Relaxed structures from a DFT study of C on As's site at the Ga core of the 30° Shockley partial in GaAs (F-43m)

They can include metastable forms and reference structures, such as a clean host or a free molecule. Learned potentials proposed many of the starting structures, and made any amorphous part.

The defect in the perfect supercell (As287CGa288, charge +1), relaxed in r2SCAN:
576
Lattice="20.8284 -19.6372 0 20.8284 19.6372 0 0 0 16.0337" pbc="T T T"
As 20.821 -17.189 -0.001
Ga 23.135 -16.368 -0.001
As 16.201 -13.917 -0.001
As 23.142 -13.911 0
Ga 18.513 -13.097 0
Ga 25.456 -13.09 0
As 11.573 -10.641 0.001
As 18.516 -10.639 0.001
As 25.462 -10.635 0
Ga 13.887 -9.822 0.002
Ga 20.83 -9.82 0.001
As 13.887 -7.364 0.001
As 20.832 -7.363 0.002
As 27.782 -7.36 -0.001
Ga 9.255 -6.549 0.001
Ga 16.202 -6.546 0.002
Ga 23.148 -6.547 0.002
As 9.254 -4.091 0
As 16.203 -4.088 0.001
As 23.154 -4.091 0.002
Ga 4.617 -3.276 0
Ga 11.569 -3.273 0.001
Ga 18.519 -3.271 0.003
Ga 25.474 -3.28 0.002
As 4.623 -0.819 -0.001
As 11.57 -0.815 0
As 18.516 -0.814 0.001
As 25.468 -0.822 0.001
Ga 6.937 0.001 0
Ga 13.884 0.004 0.001
Ga 20.833 0 0.003
As 27.78 2.445 0
As 6.941 2.458 0
As 13.884 2.462 0
As 20.831 2.457 0.001
Ga 9.254 3.281 0
Ga 16.197 3.283 0.002
Ga 23.147 3.27 0.002
Ga 30.096 3.255 0.002
As 9.258 5.739 -0.001
As 16.195 5.742 -0.001
As 23.144 5.726 0.001
As 30.091 5.716 0.002
Ga 25.46 6.54 0.002
Ga 32.403 6.538 0.002
Ga 11.57 6.565 -0.002
Ga 18.512 6.553 0.001
As 18.509 9.008 -0.001
As 25.457 8.997 0.001
Ga 20.824 9.82 0.002
Ga 27.772 9.811 0.002
As 27.77 12.27 0
Ga 16.172 13.11 0.006
Ga 23.134 13.089 0
As 33.546 -4.082 1.91
Ga 19.667 -16.369 2.004
As 19.672 -13.912 2.004
As 26.613 -13.908 2.004
Ga 15.044 -13.1 2.004
Ga 21.985 -13.092 2.005
As 15.045 -10.641 2.005
As 21.989 -10.636 2.004
As 28.931 -10.631 2.004
Ga 17.358 -9.821 2.006
Ga 24.305 -9.817 2.004
Ga 31.243 -9.802 2.003
As 10.414 -7.366 2.005
As 17.36 -7.363 2.006
As 24.309 -7.361 2.005
As 31.252 -7.351 1.994
Ga 12.728 -6.547 2.006
Ga 19.675 -6.545 2.007
Ga 26.626 -6.545 2.001
Ga 33.573 -6.529 1.989
As 5.779 -4.093 2.003
As 12.729 -4.089 2.005
As 19.678 -4.088 2.007
As 26.66 -4.091 1.99
Ga 8.093 -3.274 2.005
Ga 15.044 -3.271 2.007
Ga 21.996 -3.275 2.007
Ga 28.996 -3.286 1.965
Ga 35.859 -3.299 1.989
As 1.146 -0.821 2.001
As 8.096 -0.817 2.004
As 15.043 -0.813 2.005
As 21.993 -0.818 2.006
As 28.946 -0.831 1.996
As 35.865 -0.831 1.993
Ga 31.275 -0.063 1.966
Ga 3.461 -0.004 2.003
Ga 10.41 0.003 2.004
Ga 17.358 0.005 2.007
Ga 24.31 -0.006 2.005
Ga 38.17 -0.01 2.002
As 31.259 2.411 1.991
As 38.184 2.449 2.003
As 3.467 2.453 2.003
As 10.412 2.461 2.003
As 17.356 2.463 2.005
As 24.306 2.452 2.006
Ga 5.78 3.273 2.004
Ga 12.725 3.283 2.004
Ga 19.673 3.275 2.006
Ga 26.622 3.263 2.005
Ga 33.56 3.257 2.001
As 12.725 5.741 2.002
As 19.67 5.732 2.004
As 26.618 5.721 2.006
As 33.56 5.717 2.004
Ga 21.986 6.545 2.006
Ga 28.934 6.534 2.007
Ga 8.098 6.551 2.005
Ga 15.033 6.576 1.996
As 15.026 9.038 1.983
As 21.984 9.001 2.004
As 28.931 8.993 2.006
Ga 17.347 9.829 2.002
Ga 24.298 9.815 2.006
Ga 31.243 9.813 2.006
As 17.347 12.281 1.998
As 24.296 12.272 2.003
Ga 19.658 13.095 2.002
Ga 26.61 13.086 2.005
As 19.632 15.549 1.982
Ga 21.954 16.36 1.995
As 20.826 -17.184 4.008
Ga 23.139 -16.366 4.009
As 16.202 -13.912 4.009
As 23.142 -13.91 4.009
Ga 18.515 -13.094 4.009
Ga 25.456 -13.091 4.009
As 11.574 -10.643 4.009
As 18.517 -10.636 4.009
As 25.459 -10.636 4.009
Ga 13.887 -9.823 4.01
Ga 20.832 -9.818 4.009
Ga 27.773 -9.817 4.009
As 13.888 -7.364 4.009
As 20.835 -7.361 4.01
As 27.779 -7.363 4.008
Ga 30.097 -6.551 4.002
Ga 9.254 -6.549 4.01
Ga 16.202 -6.546 4.011
Ga 23.152 -6.546 4.01
As 9.252 -4.091 4.009
As 16.204 -4.088 4.01
As 23.166 -4.09 4.005
As 30.102 -4.096 4.002
As 37.019 -4.09 4.004
Ga 4.613 -3.276 4.005
Ga 11.567 -3.273 4.01
Ga 18.521 -3.27 4.013
Ga 25.49 -3.28 3.999
Ga 32.418 -3.289 3.962
As 4.621 -0.82 4.007
As 11.569 -0.815 4.008
As 18.517 -0.812 4.011
As 25.472 -0.824 4.007
As 32.411 -0.832 4.002
As 39.337 -0.82 4.006
Ga 6.935 -0.001 4.008
Ga 13.883 0.005 4.009
Ga 20.835 0 4.011
Ga 27.79 -0.015 4.004
Ga 34.722 -0.014 4.001
Ga 41.648 -0.003 4.008
As 27.782 2.442 4.007
As 34.718 2.446 4.007
As 6.939 2.455 4.008
As 13.883 2.463 4.008
As 20.831 2.457 4.01
Ga 30.103 3.241 3.999
Ga 9.252 3.276 4.009
Ga 16.195 3.287 4.007
Ga 23.148 3.269 4.012
Ga 37.029 3.267 4.008
As 9.255 5.731 4.008
As 16.192 5.746 4.002
As 23.144 5.726 4.01
As 30.095 5.705 4.005
Ga 25.46 6.539 4.011
Ga 32.404 6.535 4.009
Ga 11.567 6.554 4.009
Ga 18.51 6.551 4.009
As 11.569 9.009 4.007
As 18.507 9.007 4.005
As 25.457 8.996 4.01
Ga 13.882 9.831 4.006
Ga 20.822 9.821 4.008
Ga 27.772 9.809 4.012
As 13.881 12.284 4.004
As 20.821 12.277 4.005
As 27.77 12.268 4.01
Ga 16.195 13.093 4.008
Ga 23.134 13.09 4.008
As 23.124 15.547 4
Ga 18.501 16.36 4.005
Ga 19.669 -16.367 6.013
As 19.672 -13.91 6.013
As 26.613 -13.909 6.013
Ga 15.045 -13.097 6.014
Ga 21.986 -13.092 6.014
As 15.046 -10.638 6.014
As 21.988 -10.636 6.014
As 28.929 -10.634 6.014
Ga 17.36 -9.819 6.015
Ga 24.303 -9.818 6.014
As 10.414 -7.367 6.013
As 17.362 -7.362 6.014
As 24.308 -7.363 6.014
As 31.245 -7.361 6.014
Ga 12.728 -6.548 6.014
Ga 19.677 -6.544 6.015
Ga 26.625 -6.549 6.015
Ga 33.559 -6.541 6.014
As 5.772 -4.092 6.012
As 12.728 -4.09 6.013
As 19.687 -4.087 6.014
As 26.634 -4.094 6.014
As 33.552 -4.087 6.014
Ga 8.089 -3.275 6.013
Ga 15.043 -3.271 6.014
Ga 22.009 -3.275 6.015
Ga 28.951 -3.283 6.015
Ga 35.866 -3.281 6.013
As 1.151 -0.819 6.012
As 8.094 -0.818 6.013
As 15.042 -0.812 6.013
As 21.996 -0.818 6.014
As 28.941 -0.827 6.014
As 35.871 -0.822 6.013
Ga 3.464 -0.002 6.013
Ga 10.408 0.001 6.013
Ga 17.357 0.009 6.015
Ga 24.315 -0.009 6.015
Ga 31.258 -0.022 6.015
Ga 38.182 -0.006 6.013
As 24.309 2.449 6.014
As 31.253 2.437 6.014
As 3.468 2.454 6.013
As 10.41 2.458 6.013
As 17.353 2.468 6.013
As 38.186 2.452 6.013
Ga 5.781 3.273 6.013
Ga 12.724 3.279 6.014
Ga 19.671 3.276 6.015
Ga 26.627 3.26 6.015
Ga 33.564 3.26 6.014
As 12.725 5.735 6.013
As 19.668 5.733 6.013
As 26.62 5.718 6.014
As 33.561 5.72 6.013
Ga 8.098 6.548 6.014
Ga 21.984 6.546 6.015
Ga 28.938 6.523 6.015
Ga 15.038 6.556 6.014
As 15.037 9.011 6.013
As 21.98 9.003 6.013
As 28.933 8.986 6.013
Ga 10.415 9.823 6.014
Ga 17.352 9.822 6.014
Ga 24.296 9.816 6.014
Ga 31.244 9.811 6.014
As 17.353 12.277 6.012
As 24.294 12.273 6.012
Ga 19.665 13.092 6.013
Ga 26.608 13.088 6.013
As 19.661 15.547 6.012
Ga 21.974 16.361 6.013
As 20.826 -17.184 8.017
Ga 23.139 -16.366 8.018
As 16.203 -13.912 8.018
As 23.142 -13.91 8.018
Ga 18.515 -13.093 8.019
Ga 25.456 -13.091 8.019
As 11.574 -10.643 8.018
As 18.518 -10.636 8.018
As 25.459 -10.636 8.018
Ga 13.887 -9.823 8.019
Ga 20.832 -9.818 8.019
Ga 27.773 -9.817 8.02
As 13.888 -7.364 8.017
As 20.835 -7.361 8.018
As 27.779 -7.363 8.02
Ga 30.097 -6.551 8.028
Ga 9.254 -6.549 8.017
Ga 16.202 -6.546 8.018
Ga 23.152 -6.546 8.021
As 9.252 -4.091 8.016
As 16.205 -4.088 8.017
As 23.167 -4.09 8.023
As 30.102 -4.096 8.026
As 37.02 -4.09 8.02
Ga 4.613 -3.276 8.021
Ga 11.567 -3.273 8.017
Ga 18.521 -3.27 8.017
Ga 25.491 -3.28 8.032
As 4.621 -0.82 8.018
As 11.569 -0.815 8.017
As 18.517 -0.812 8.017
As 25.472 -0.823 8.022
As 32.411 -0.831 8.026
As 39.337 -0.82 8.019
Ga 6.935 -0.001 8.018
Ga 13.883 0.005 8.018
Ga 20.835 0 8.019
Ga 27.79 -0.015 8.026
Ga 34.723 -0.014 8.028
Ga 41.648 -0.003 8.018
As 27.782 2.443 8.021
As 34.718 2.447 8.02
As 6.939 2.455 8.018
As 13.883 2.463 8.018
As 20.831 2.457 8.017
Ga 30.103 3.241 8.031
Ga 9.252 3.275 8.018
Ga 16.195 3.287 8.021
Ga 23.148 3.269 8.018
Ga 37.029 3.267 8.019
As 9.255 5.731 8.018
As 16.192 5.746 8.024
As 23.144 5.726 8.017
As 30.095 5.705 8.022
Ga 25.46 6.539 8.018
Ga 32.404 6.535 8.02
Ga 11.567 6.554 8.019
Ga 18.51 6.552 8.02
As 11.569 9.009 8.02
As 18.507 9.007 8.02
As 25.457 8.997 8.016
Ga 13.882 9.83 8.022
Ga 20.822 9.821 8.02
Ga 27.772 9.81 8.017
As 13.881 12.283 8.021
As 20.821 12.277 8.02
As 27.769 12.269 8.016
Ga 16.195 13.093 8.018
Ga 23.134 13.09 8.019
As 23.124 15.547 8.024
Ga 18.502 16.36 8.021
Ga 32.416 -3.287 8.067
Ga 19.667 -16.369 10.023
As 19.672 -13.911 10.023
As 26.613 -13.908 10.023
Ga 15.044 -13.1 10.024
Ga 21.985 -13.092 10.023
As 15.045 -10.64 10.023
As 21.989 -10.636 10.023
As 28.931 -10.631 10.024
Ga 17.359 -9.821 10.023
Ga 24.305 -9.817 10.024
Ga 31.242 -9.802 10.025
As 10.414 -7.366 10.021
As 17.36 -7.363 10.022
As 24.309 -7.361 10.024
As 31.252 -7.351 10.035
Ga 12.728 -6.547 10.022
Ga 19.675 -6.545 10.023
Ga 26.626 -6.545 10.028
Ga 33.573 -6.529 10.038
As 5.779 -4.093 10.021
As 12.729 -4.089 10.021
As 19.678 -4.088 10.021
As 26.661 -4.09 10.039
Ga 8.093 -3.274 10.022
Ga 15.044 -3.271 10.022
Ga 21.996 -3.275 10.023
Ga 35.86 -3.298 10.037
As 1.146 -0.821 10.024
As 8.096 -0.817 10.021
As 15.043 -0.813 10.021
As 21.993 -0.818 10.022
As 28.946 -0.83 10.032
As 35.865 -0.831 10.034
Ga 3.461 -0.004 10.023
Ga 10.41 0.003 10.022
Ga 17.358 0.005 10.022
Ga 24.311 -0.005 10.025
Ga 38.17 -0.01 10.024
As 31.259 2.411 10.038
As 38.184 2.45 10.023
As 3.466 2.453 10.022
As 10.412 2.461 10.022
As 17.356 2.463 10.022
As 24.306 2.452 10.022
Ga 5.78 3.273 10.023
Ga 12.725 3.283 10.024
Ga 19.673 3.275 10.023
Ga 26.622 3.263 10.025
Ga 33.56 3.257 10.027
As 12.725 5.741 10.025
As 19.67 5.732 10.022
As 26.618 5.721 10.022
As 33.56 5.718 10.023
Ga 21.986 6.545 10.023
Ga 28.934 6.534 10.023
Ga 8.098 6.551 10.023
Ga 15.033 6.576 10.032
As 15.026 9.038 10.043
As 21.983 9.001 10.021
As 28.931 8.993 10.021
Ga 17.347 9.829 10.025
Ga 24.298 9.816 10.022
Ga 31.243 9.813 10.022
As 17.347 12.281 10.026
As 24.296 12.272 10.021
Ga 19.657 13.095 10.025
Ga 26.61 13.087 10.022
As 19.632 15.549 10.043
Ga 21.953 16.36 10.031
As 33.546 -4.082 10.116
Ga 28.997 -3.286 10.064
Ga 31.275 -0.064 10.063
As 20.821 -17.188 12.027
Ga 23.135 -16.368 12.027
As 16.201 -13.917 12.028
As 23.142 -13.911 12.027
Ga 18.513 -13.097 12.028
Ga 25.456 -13.09 12.028
As 11.573 -10.64 12.026
As 18.516 -10.639 12.027
As 25.462 -10.635 12.028
Ga 13.887 -9.822 12.027
Ga 20.83 -9.82 12.027
Ga 27.776 -9.812 12.03
As 13.887 -7.364 12.026
As 20.832 -7.363 12.027
As 27.781 -7.36 12.029
Ga 9.255 -6.549 12.026
Ga 16.202 -6.546 12.027
Ga 23.148 -6.547 12.028
As 9.254 -4.091 12.025
As 16.203 -4.088 12.026
As 23.155 -4.091 12.026
Ga 4.617 -3.276 12.026
Ga 11.569 -3.273 12.026
Ga 18.519 -3.271 12.027
Ga 25.474 -3.279 12.029
As 4.623 -0.819 12.025
As 11.57 -0.815 12.025
As 18.516 -0.813 12.026
As 25.468 -0.822 12.028
As 39.325 -0.826 12.028
Ga 6.937 0.001 12.026
Ga 13.884 0.004 12.026
Ga 20.833 0 12.027
Ga 27.788 -0.014 12.037
Ga 34.702 -0.018 12.049
Ga 41.639 -0.008 12.029
As 27.78 2.445 12.028
As 34.716 2.443 12.029
As 6.941 2.458 12.026
As 13.884 2.462 12.026
As 20.831 2.457 12.026
Ga 9.254 3.281 12.027
Ga 16.197 3.283 12.027
Ga 23.147 3.27 12.028
Ga 30.096 3.255 12.028
Ga 37.024 3.26 12.03
As 9.258 5.739 12.027
As 16.195 5.742 12.028
As 23.144 5.727 12.026
As 30.091 5.716 12.026
Ga 25.46 6.54 12.027
Ga 32.403 6.538 12.027
Ga 11.57 6.565 12.03
Ga 18.512 6.553 12.028
As 11.572 9.022 12.03
As 18.509 9.008 12.027
As 25.457 8.997 12.025
Ga 20.823 9.821 12.026
Ga 27.772 9.811 12.027
As 20.82 12.276 12.027
As 27.77 12.27 12.025
Ga 16.172 13.109 12.02
Ga 23.134 13.089 12.027
As 23.13 15.546 12.027
Ga 30.093 -6.531 12.05
As 30.188 -4.085 12.068
As 36.941 -4.081 12.087
As 32.429 -0.915 12.067
Ga 13.866 9.889 12.054
As 13.848 12.354 12.087
Ga 18.441 16.356 12.054
Ga 32.596 -3.415 12.359
Ga 19.65 -16.387 14.03
As 19.664 -13.925 14.03
As 26.623 -13.897 14.03
Ga 15.044 -13.097 14.031
Ga 21.978 -13.1 14.031
As 15.045 -10.639 14.03
As 21.985 -10.642 14.031
As 28.955 -10.603 14.031
Ga 17.359 -9.82 14.031
Ga 24.299 -9.821 14.031
Ga 31.273 -9.749 14.031
As 10.415 -7.366 14.03
As 17.36 -7.362 14.031
As 24.303 -7.366 14.031
As 31.315 -7.284 14.031
Ga 12.729 -6.547 14.031
Ga 19.675 -6.545 14.032
Ga 26.619 -6.548 14.031
Ga 33.555 -6.135 14.03
As 5.779 -4.093 14.029
As 12.729 -4.089 14.03
As 19.678 -4.088 14.031
As 26.628 -4.093 14.031
C 33.558 -4.091 14.029
Ga 35.482 -3.412 14.029
Ga 8.094 -3.274 14.03
Ga 15.044 -3.271 14.031
Ga 21.996 -3.274 14.032
Ga 28.954 -3.301 14.031
As 35.823 -0.913 14.03
As 1.149 -0.819 14.029
As 8.097 -0.817 14.029
As 15.043 -0.813 14.03
As 21.991 -0.818 14.031
As 28.951 -0.834 14.031
Ga 38.131 -0.057 14.03
Ga 3.464 0 14.03
Ga 10.41 0.003 14.03
Ga 17.358 0.005 14.031
Ga 24.309 -0.006 14.032
Ga 31.275 -0.021 14.032
As 31.251 2.44 14.031
As 38.165 2.416 14.03
As 3.471 2.457 14.03
As 10.412 2.461 14.03
As 17.356 2.463 14.03
As 24.305 2.452 14.031
Ga 5.785 3.281 14.03
Ga 12.726 3.282 14.031
Ga 19.672 3.275 14.031
Ga 26.622 3.264 14.032
Ga 33.56 3.263 14.031
As 12.726 5.739 14.03
As 19.671 5.732 14.03
As 26.618 5.722 14.03
As 33.56 5.723 14.03
Ga 21.986 6.546 14.031
Ga 28.933 6.534 14.031
Ga 8.109 6.572 14.031
Ga 15.037 6.566 14.031
As 15.036 9.024 14.03
As 21.983 9.002 14.03
As 28.931 8.993 14.03
Ga 17.35 9.836 14.031
Ga 24.298 9.815 14.031
Ga 31.243 9.813 14.031
As 17.338 12.288 14.029
As 24.296 12.272 14.029
Ga 19.652 13.09 14.03
Ga 26.61 13.087 14.03
As 19.65 15.545 14.03
Ga 21.965 16.362 14.03
Ga 32.595 -3.415 15.701
Ga 27.777 -9.812 16.032
Ga 30.094 -6.531 16.013
As 30.187 -4.085 15.994
As 36.94 -4.081 15.972
As 32.428 -0.915 15.995
As 39.325 -0.827 16.03
Ga 27.787 -0.014 16.027
Ga 34.702 -0.019 16.013
Ga 41.639 -0.009 16.031
As 34.715 2.442 16.032
Ga 37.024 3.26 16.031
As 11.572 9.023 16.031
Ga 13.867 9.89 16.008
As 20.82 12.276 16.032
As 13.848 12.355 15.973
As 23.13 15.545 16.031
Ga 18.44 16.355 16.007
